Relaxed crystal structures

Li3Fe(PO4)2 (C2/m), relaxed in r2SCAN+U:
{"group": "C2/m", "cell": {"a": 8.12, "b": 5.386, "c": 6.165, "beta": 90.45}, "sites": [["Li", "2a", 0, 0, 0], ["Li", "4i", 0.327, 0, 0.7715], ["Fe", "2c", 0, 0, 0.5], ["P", "4i", 0.3509, 0, 0.2614], ["O", "4i", 0.2428, 0, 0.4663], ["O", "4i", 0.2461, 0, 0.0598], ["O", "8j", 0.0315, 0.2698, 0.7321]]}

Be2Fe(PO4)2 (P-4), relaxed in r2SCAN+U:
{"group": "P-4", "cell": {"a": 4.559, "c": 6.941}, "sites": [["Be", "1a", 0, 0, 0], ["Be", "1d", 0.5, 0.5, 0.5], ["Fe", "1c", 0.5, 0.5, 0], ["P", "2g", 0, 0.5, 0.257], ["O", "4h", 0.1494, 0.2692, 0.1203], ["O", "4h", 0.2471, 0.6454, 0.3654]]}

Be2Fe(PO4)2 (C2), relaxed in r2SCAN+U:
{"group": "C2", "cell": {"a": 8.277, "b": 4.751, "c": 6.992, "beta": 96.94}, "sites": [["Be", "4c", 0.1425, 0, 0.282], ["Fe", "2a", 0, 0.5461, 0], ["P", "4c", 0.1905, 0.0022, 0.7216], ["O", "4c", 0.0395, 0.8783, 0.8043], ["O", "4c", 0.1573, 0.3225, 0.1999], ["O", "4c", 0.1652, 0.9971, 0.5071], ["O", "4c", 0.2244, 0.2994, 0.8042]]}

MgBe2(PO4)2 (C2), relaxed in r2SCAN+U:
{"group": "C2", "cell": {"a": 8.253, "b": 4.726, "c": 6.931, "beta": 97.14}, "sites": [["Be", "4c", 0.1413, 0, 0.2803], ["Mg", "2a", 0, 0.55, 0], ["P", "4c", 0.1914, 0.0009, 0.7237], ["O", "4c", 0.0409, 0.8748, 0.8075], ["O", "4c", 0.1551, 0.3232, 0.197], ["O", "4c", 0.1651, 0.9975, 0.5073], ["O", "4c", 0.2249, 0.3001, 0.8078]]}
